Relaxed surfaces of SbPd5Ni2 (I4/mmm)

Miller indices refer to the conventional cell with roughly a = 3.9 Å, c = 15.1 Å. A slab's termination, or an adsorbate's site, needn't be the most stable one. Unless it was free, the lattice is the bulk crystal's, which may come from another functional.

A (001) slab (4 Ni, 10 Pd and 2 Sb atoms, net moment 0.7 μB), relaxed in r2SCAN with the first 6 atoms held:
16
Lattice="4.0198 0 0 0 4.0198 0 0 0 26.7089" pbc="T T F"
Ni 2.01 2.01 10.734
Ni 0 0 10.76
Pd 2.01 0 12.356
Pd 0 2.01 12.356
Pd 0 0 14.353
Sb 2.01 2.01 14.353
Sb 0 0 7.212
Pd 2.01 2.01 7.16
Pd 2.01 0 9.134
Pd 0 2.01 9.134
Pd 2.01 0 16.357
Pd 0 2.01 16.357
Ni 0 0 17.989
Ni 2.01 2.01 18.008
Pd 2.01 0 19.54
Pd 0 2.01 19.54

A (116) slab (24 Ni, 60 Pd and 12 Sb atoms, net moment 1.6 μB), relaxed in r2SCAN:
96
Lattice="5.6849 0 0 0 22.3379 0 0 0 25.2943" pbc="T T F"
Sb 0 0.146 7.25
Pd 2.842 22.278 7.285
Pd 1.434 2.375 7.709
Pd 4.251 2.375 7.709
Pd 1.42 13.553 7.873
Pd 4.264 13.553 7.873
Ni 0 4.431 8.136
Ni 0 15.609 8.119
Ni 2.842 15.623 8.132
Ni 2.842 4.453 8.155
Pd 1.409 6.596 8.373
Pd 4.275 6.596 8.373
Pd 1.409 17.788 8.482
Pd 4.276 17.788 8.482
Pd 0 20.256 8.712
Sb 2.842 8.999 8.938
Sb 2.842 20.118 8.874
Pd 0 8.96 8.965
Pd 1.435 11.275 9.493
Pd 4.25 11.275 9.493
Pd 1.416 0.218 9.638
Pd 4.269 0.218 9.638
Ni 0 2.416 9.813
Ni 2.842 2.396 9.802
Ni 0 13.412 9.94
Ni 2.842 13.41 9.929
Pd 1.419 15.592 10.25
Pd 4.266 15.592 10.25
Pd 1.42 4.554 10.317
Pd 4.265 4.554 10.317
Sb 0 6.914 10.723
Pd 2.842 6.959 10.744
Sb 0 17.983 10.775
Pd 2.842 17.908 10.943
Pd 1.42 20.283 11.263
Pd 4.265 20.283 11.263
Pd 1.412 9.242 11.48
Pd 4.273 9.242 11.48
Ni 0 11.397 11.622
Ni 2.842 11.403 11.666
Ni 0 0.044 11.811
Ni 2.842 0.063 11.833
Pd 1.416 2.185 11.934
Pd 4.268 2.185 11.934
Pd 1.416 13.529 12.125
Pd 4.268 13.529 12.125
Sb 2.842 4.637 12.632
Pd 0 15.971 12.605
Pd 0 4.515 12.69
Sb 2.842 15.849 12.662
Pd 1.416 6.957 13.169
Pd 4.268 6.957 13.169
Pd 1.416 18.301 13.36
Pd 4.268 18.301 13.36
Ni 0 20.442 13.483
Ni 2.842 20.423 13.461
Ni 2.842 9.083 13.628
Ni 0 9.089 13.672
Pd 1.412 11.244 13.814
Pd 4.273 11.244 13.814
Pd 1.42 0.203 14.031
Pd 4.265 0.203 14.031
Pd 2.842 2.578 14.352
Sb 0 2.503 14.52
Pd 2.842 13.527 14.55
Sb 0 13.572 14.571
Pd 1.419 4.894 15.044
Pd 4.266 4.894 15.044
Pd 1.42 15.932 14.978
Pd 4.265 15.932 14.978
Ni 0 7.074 15.354
Ni 2.842 7.076 15.366
Ni 0 18.07 15.482
Ni 2.842 18.09 15.492
Pd 1.416 20.268 15.657
Pd 4.269 20.268 15.657
Pd 1.435 9.211 15.801
Pd 4.25 9.211 15.801
Pd 0 11.526 16.329
Sb 2.842 0.368 16.421
Sb 2.842 11.487 16.356
Pd 0 0.23 16.582
Pd 1.409 2.698 16.813
Pd 4.276 2.698 16.813
Pd 1.409 13.89 16.921
Pd 4.275 13.89 16.921
Ni 2.842 16.033 17.14
Ni 0 4.877 17.175
Ni 2.842 4.863 17.162
Ni 0 16.055 17.158
Pd 1.42 6.933 17.422
Pd 4.264 6.933 17.422
Pd 1.434 18.111 17.586
Pd 4.251 18.111 17.586
Sb 0 20.34 18.044
Pd 2.842 20.546 18.01

A (001) slab (16 Ni, 40 Pd and 8 Sb atoms), relaxed in r2SCAN:
64
Lattice="5.6849 0 0 0 11.3697 0 0 0 28.7064" pbc="T T F"
Pd 2.842 0.16 7.187
Pd 0 2.683 7.187
Sb 0 0.003 7.292
Sb 2.842 2.839 7.292
Pd 1.421 4.317 9.006
Pd 4.264 4.317 9.006
Pd 1.421 9.895 9.006
Pd 4.263 9.895 9.006
Pd 1.421 1.421 9.215
Pd 4.264 1.421 9.215
Pd 1.421 7.106 9.188
Pd 4.264 7.106 9.188
Ni 0 2.992 10.687
Ni 2.842 2.997 10.714
Ni 0 5.673 10.714
Ni 2.842 5.673 10.695
Ni 0 8.54 10.695
Ni 2.842 8.54 10.714
Ni 0 11.215 10.714
Ni 2.842 11.22 10.687
Pd 1.421 1.421 12.196
Pd 4.264 1.421 12.196
Pd 1.419 4.304 12.432
Pd 4.266 4.304 12.432
Pd 1.421 7.106 12.37
Pd 4.264 7.106 12.37
Pd 1.423 9.908 12.432
Pd 4.262 9.908 12.432
Sb 2.842 0.018 14.326
Pd 0 0.101 14.289
Pd 2.842 2.741 14.289
Sb 0 2.825 14.326
Sb 2.842 5.705 14.382
Pd 0 5.783 14.418
Pd 2.842 8.429 14.418
Sb 0 8.507 14.382
Pd 1.421 1.421 16.338
Pd 4.264 1.421 16.338
Pd 1.424 4.222 16.275
Pd 4.261 4.222 16.275
Pd 1.418 9.99 16.275
Pd 4.267 9.99 16.275
Pd 1.421 7.106 16.51
Pd 4.264 7.106 16.51
Ni 0 2.855 18.013
Ni 2.842 2.854 17.994
Ni 0 5.53 17.992
Ni 2.842 5.536 18.02
Ni 0 8.676 18.02
Ni 2.842 8.682 17.992
Ni 0 11.358 17.994
Ni 2.842 11.357 18.013
Pd 1.421 1.421 19.52
Pd 4.264 1.421 19.52
Pd 1.421 7.106 19.492
Pd 4.264 7.106 19.492
Pd 1.421 4.21 19.701
Pd 4.264 4.21 19.701
Pd 1.421 10.002 19.701
Pd 4.264 10.002 19.701
Sb 0 5.689 21.414
Sb 2.842 8.524 21.414
Pd 2.842 5.845 21.52
Pd 0 8.368 21.52
